Relaxed structures: I4/mmm Ba2ZrO4(001) on I41/amd Mg2NF(001)

5 cells of Ba2ZrO4(001) on 5 of Mg2NF(001), with [210] along [120]; the film is strained by −0.6% and −0.6% in the plane and +0.6% along its normal. The learned potential PET-MAD placed the film on the substrate, for up to three pairs of terminations. DFT then relaxed up to 6 Å on each side of the interface, with the rest of the substrate held and the rest of the film rigid, and the same atoms of each slab alone.

The interface (30 Ba, 40 F, 80 Mg, 40 N, 60 O and 15 Zr atoms), relaxed in r2SCAN+rVV10:
265
Lattice="4.1561 8.3123 0 -8.3123 4.1561 0 0 0 51.2" pbc="T T F"
Mg -2.082 2.078 6.518
Mg -6.238 6.234 6.518
Mg -2.082 6.234 6.518
Mg 2.074 6.234 6.518
Mg -2.082 10.39 6.518
F -0.002 2.078 6.579
F -4.158 6.234 6.579
F -0.002 6.234 6.579
F -4.158 10.39 6.579
F -0.002 10.39 6.579
N -6.238 4.156 6.848
N -2.082 4.156 6.848
N 2.074 4.156 6.848
N -2.082 8.312 6.848
N 2.074 8.312 6.848
Mg -4.159 4.154 7.106
Mg -0.003 4.154 7.106
Mg -4.159 8.31 7.106
Mg -0.003 8.31 7.106
Mg 4.153 8.31 7.106
Mg -6.236 4.155 8.945
Mg -2.08 4.155 8.945
Mg 2.076 4.155 8.945
Mg -2.08 8.312 8.945
Mg 2.076 8.312 8.945
N -4.158 4.156 9.321
N -0.002 4.156 9.321
N -4.158 8.312 9.321
N -0.001 8.312 9.321
N 4.155 8.312 9.321
F -2.08 2.076 9.378
F -6.236 6.233 9.378
F -2.079 6.233 9.378
F 2.077 6.233 9.378
F -2.08 10.389 9.378
Mg -0.002 2.077 9.71
Mg -4.158 6.234 9.71
Mg -0.002 6.233 9.71
Mg -4.158 10.39 9.71
Mg -0.002 10.39 9.71
Mg 0 0 11.452
Mg -4.156 4.156 11.452
Mg 0 4.156 11.452
Mg -4.156 8.312 11.452
Mg 0 8.312 11.452
N -4.156 2.078 11.821
N 0 2.078 11.821
F -6.234 4.156 11.821
F -2.078 4.156 11.821
F 2.078 4.156 11.821
N -4.156 6.234 11.821
N 0 6.234 11.821
F -2.078 8.312 11.821
F 2.078 8.312 11.821
N -4.156 10.39 11.821
Mg -2.078 2.078 12.19
Mg -6.234 6.234 12.19
Mg -2.078 6.234 12.19
Mg 2.078 6.234 12.19
Mg -2.078 10.39 12.19
Mg -4.156 2.078 13.949
Mg 0 2.078 13.949
Mg -4.156 6.234 13.949
Mg 0 6.234 13.949
Mg -4.156 10.39 13.949
F 0 0 14.318
N -2.078 2.078 14.318
F -4.156 4.156 14.318
F 0 4.156 14.318
N -6.234 6.234 14.318
N -2.078 6.234 14.318
N 2.078 6.234 14.318
F -4.156 8.312 14.318
F 0 8.312 14.318
N -2.078 10.39 14.318
Mg -6.234 4.156 14.686
Mg -2.078 4.156 14.686
Mg 2.078 4.156 14.686
Mg -2.078 8.312 14.686
Mg 2.078 8.312 14.686
Mg -2.078 2.078 16.445
Mg -6.234 6.234 16.445
Mg -2.078 6.234 16.445
Mg 2.078 6.234 16.445
Mg -2.078 10.39 16.445
F -4.156 2.078 16.814
F 0 2.078 16.814
N -6.234 4.156 16.814
N -2.078 4.156 16.814
N 2.078 4.156 16.814
F -4.156 6.234 16.814
F 0 6.234 16.814
N -2.078 8.312 16.814
N 2.078 8.312 16.814
F -4.156 10.39 16.814
Mg 0 0 17.183
Mg -4.156 4.156 17.183
Mg 0 4.156 17.183
Mg -4.156 8.312 17.183
Mg 0 8.312 17.183
Mg -6.234 4.156 18.942
Mg -2.078 4.156 18.942
Mg 2.078 4.156 18.942
Mg -2.078 8.312 18.942
Mg 2.078 8.312 18.942
N 0 0 19.311
F -2.078 2.078 19.311
N -4.156 4.156 19.311
N 0 4.156 19.311
F -6.234 6.234 19.311
F -2.078 6.234 19.311
F 2.078 6.234 19.311
N -4.156 8.312 19.311
N 0 8.312 19.311
F -2.078 10.39 19.311
Mg -4.156 2.078 19.68
Mg 0 2.078 19.68
Mg -4.156 6.234 19.68
Mg 0 6.234 19.68
Mg -4.156 10.39 19.68
Mg -0.024 4.197 21.421
Mg -4.157 8.313 21.41
Mg 0.026 8.272 21.42
Mg -4.084 4.17 21.456
Mg 4.085 8.3 21.456
N -0.007 2.109 21.8
F -2.081 4.154 21.839
F 2.071 4.176 21.799
N 0.001 6.235 21.805
N -4.126 6.26 21.828
F -2.072 8.291 21.79
F 2.082 8.317 21.841
N -4.188 10.366 21.828
N 0.008 10.36 21.797
F -6.234 4.157 21.875
Mg -6.231 6.346 22.103
Mg -2.082 10.276 22.097
Mg -2.077 2.079 22.2
Mg -1.949 6.245 22.412
Mg 1.95 6.224 22.414
Mg 0.004 2.175 23.898
Mg -6.233 4.153 23.894
Mg -4.164 6.263 23.914
Mg -0.005 10.295 23.89
Mg -4.147 10.363 23.915
F -4.203 4.128 24.011
F -8.263 4.185 24.02
N -6.232 6.142 24.236
N -2.078 10.478 24.224
N -2.08 2.081 24.385
N -2.173 6.203 24.597
N 2.174 6.271 24.599
F -4.156 8.312 24.66
F 0.14 4.109 24.803
F -0.136 8.361 24.803
Mg 0 6.238 24.913
Mg -2.473 4.069 24.964
Mg -6.145 8.007 25.031
Mg 2.47 8.406 24.964
Mg -2.164 8.619 25.026
O -3.154 3.837 26.971
Ba -6.241 4.207 27.023
O -5.947 7.46 27.036
O 3.15 8.655 26.971
O -2.368 9.173 27.033
O -0.002 6.24 27.085
Ba -0.425 3.28 27.235
Ba 2.868 5.923 27.201
Ba -2.874 6.57 27.201
Ba 0.422 9.241 27.221
O 0.826 1.671 28.991
O -4.989 2.52 28.985
O -4.637 5.401 28.997
O -3.681 11.257 28.993
Zr -0.827 0.417 29.121
Zr -3.338 3.772 29.124
Zr -5.826 7.12 29.111
Zr -2.49 9.542 29.097
O -2.082 2.094 29.161
O -1.679 5.01 29.218
Zr -0.003 6.253 29.169
O 1.673 7.491 29.218
O 1.204 4.579 29.291
O -1.21 7.922 29.292
O -4.159 8.33 29.251
Ba -0.402 3.347 31.141
Ba -6.239 4.171 31.102
Ba 2.914 5.84 31.141
Ba -2.912 6.67 31.141
Ba 0.394 9.161 31.14
O -0.749 0.409 31.222
O -3.415 3.773 31.223
O -5.855 7 31.242
O -2.462 9.659 31.237
O -0.005 6.247 31.325
O -0.418 3.341 33.752
O -6.237 4.173 33.752
O 2.907 5.835 33.752
O -2.912 6.666 33.752
O 0.413 9.16 33.752
Ba -0.833 0.434 33.88
Ba -3.327 3.759 33.88
Ba -0.002 6.253 33.88
Ba -5.82 7.084 33.88
Ba -2.495 9.578 33.88
O 0.828 1.68 35.877
O -2.079 2.094 35.88
O -4.991 2.511 35.877
Zr -0.418 3.343 35.879
Zr -6.237 4.174 35.879
O 1.246 4.587 35.88
O -1.666 5.005 35.877
O -4.573 5.419 35.88
Zr 2.907 5.836 35.879
Zr -2.912 6.668 35.879
O 1.659 7.499 35.877
O -1.248 7.912 35.88
O -4.16 8.33 35.877
Zr 0.413 9.161 35.879
O -3.742 11.237 35.88
Ba -0.833 0.434 37.877
Ba -3.327 3.759 37.877
Ba -0.002 6.253 37.877
Ba -5.82 7.084 37.877
Ba -2.495 9.578 37.877
O -0.418 3.343 38.006
O -6.237 4.174 38.006
O 2.907 5.837 38.006
O -2.912 6.668 38.006
O 0.413 9.162 38.006
O -0.838 0.435 40.485
O -3.331 3.76 40.485
O -0.006 6.254 40.485
O -5.825 7.085 40.485
O -2.5 9.579 40.485
Ba -0.419 3.344 40.62
Ba -6.237 4.176 40.62
Ba 2.906 5.838 40.62
Ba -2.912 6.669 40.62
Ba 0.413 9.163 40.62
Zr -0.835 0.434 42.64
O 0.826 1.679 42.635
O -2.089 2.092 42.634
O -4.992 2.511 42.635
Zr -3.329 3.759 42.64
O 1.235 4.586 42.634
O -1.667 5.004 42.635
O -4.583 5.417 42.634
Zr -0.004 6.253 42.64
Zr -5.823 7.084 42.64
O 1.657 7.498 42.635
O -1.258 7.911 42.634
O -4.161 8.329 42.635
Zr -2.498 9.578 42.64
O -3.752 11.236 42.634
Ba -0.412 3.346 44.601
Ba -6.231 4.177 44.601
Ba 2.913 5.84 44.601
Ba -2.906 6.671 44.601
Ba 0.419 9.165 44.601
O -0.841 0.431 44.711
O -3.334 3.756 44.711
O -0.01 6.249 44.711
O -5.828 7.08 44.711
O -2.503 9.574 44.711

The strained slab of I4/mmm Ba2ZrO4(001) alone (30 Ba, 60 O and 15 Zr atoms), relaxed in r2SCAN+rVV10:
105
Lattice="4.1561 8.3123 0 -8.3123 4.1561 0 0 0 30.72" pbc="T T F"
O -0.835 0.434 6.522
O -3.328 3.759 6.522
O -0.003 6.253 6.522
O -5.822 7.084 6.522
O -2.497 9.577 6.522
Ba -0.417 3.351 6.632
Ba -6.235 4.182 6.632
Ba 2.908 5.845 6.632
Ba -2.91 6.676 6.632
Ba 0.415 9.17 6.632
Zr -0.833 0.438 8.595
O 0.829 1.683 8.598
O -2.082 2.099 8.598
O -4.989 2.514 8.598
Zr -3.327 3.763 8.595
O 1.243 4.592 8.598
O -1.665 5.008 8.598
O -4.575 5.423 8.598
Zr -0.002 6.257 8.595
Zr -5.821 7.088 8.595
O 1.66 7.502 8.598
O -1.25 7.917 8.598
O -4.158 8.333 8.598
Zr -2.496 9.582 8.595
O -3.744 11.242 8.598
Ba -0.417 3.349 10.62
Ba -6.235 4.18 10.62
Ba 2.908 5.842 10.62
Ba -2.911 6.673 10.62
Ba 0.414 9.167 10.62
O -0.834 0.436 10.742
O -3.328 3.761 10.742
O -0.003 6.255 10.742
O -5.822 7.086 10.742
O -2.497 9.579 10.742
O -0.417 3.346 13.234
O -6.236 4.177 13.234
O 2.908 5.84 13.234
O -2.911 6.671 13.234
O 0.414 9.165 13.234
Ba -0.832 0.439 13.362
Ba -3.326 3.764 13.362
Ba -0.001 6.257 13.362
Ba -5.819 7.088 13.362
Ba -2.494 9.582 13.362
O 0.829 1.685 15.359
O -2.078 2.098 15.362
O -4.99 2.516 15.359
Zr -0.417 3.347 15.361
Zr -6.236 4.179 15.361
O 1.247 4.592 15.362
O -1.665 5.01 15.359
O -4.572 5.423 15.362
Zr 2.908 5.841 15.361
Zr -2.911 6.672 15.361
O 1.66 7.503 15.359
O -1.247 7.917 15.362
O -4.159 8.335 15.359
Zr 0.414 9.166 15.361
O -3.741 11.242 15.362
Ba -0.832 0.439 17.359
Ba -3.326 3.764 17.359
Ba -0.001 6.257 17.359
Ba -5.819 7.088 17.359
Ba -2.494 9.582 17.359
O -0.417 3.348 17.488
O -6.236 4.179 17.488
O 2.908 5.841 17.488
O -2.911 6.672 17.488
O 0.414 9.166 17.488
O -0.837 0.44 19.966
O -3.33 3.765 19.966
O -0.005 6.259 19.966
O -5.824 7.09 19.966
O -2.499 9.584 19.966
Ba -0.418 3.349 20.101
Ba -6.236 4.18 20.101
Ba 2.907 5.843 20.101
Ba -2.911 6.674 20.101
Ba 0.414 9.168 20.101
Zr -0.834 0.439 22.121
O 0.827 1.684 22.117
O -2.088 2.097 22.116
O -4.991 2.515 22.117
Zr -3.328 3.764 22.121
O 1.236 4.59 22.116
O -1.666 5.009 22.117
O -4.582 5.422 22.116
Zr -0.003 6.257 22.121
Zr -5.822 7.089 22.121
O 1.659 7.503 22.117
O -1.257 7.915 22.116
O -4.16 8.334 22.117
Zr -2.497 9.582 22.121
O -3.751 11.24 22.116
Ba -0.411 3.351 24.082
Ba -6.23 4.182 24.082
Ba 2.913 5.844 24.082
Ba -2.905 6.676 24.082
Ba 0.42 9.169 24.082
O -0.84 0.435 24.193
O -3.333 3.76 24.193
O -0.009 6.254 24.193
O -5.827 7.085 24.193
O -2.502 9.579 24.193
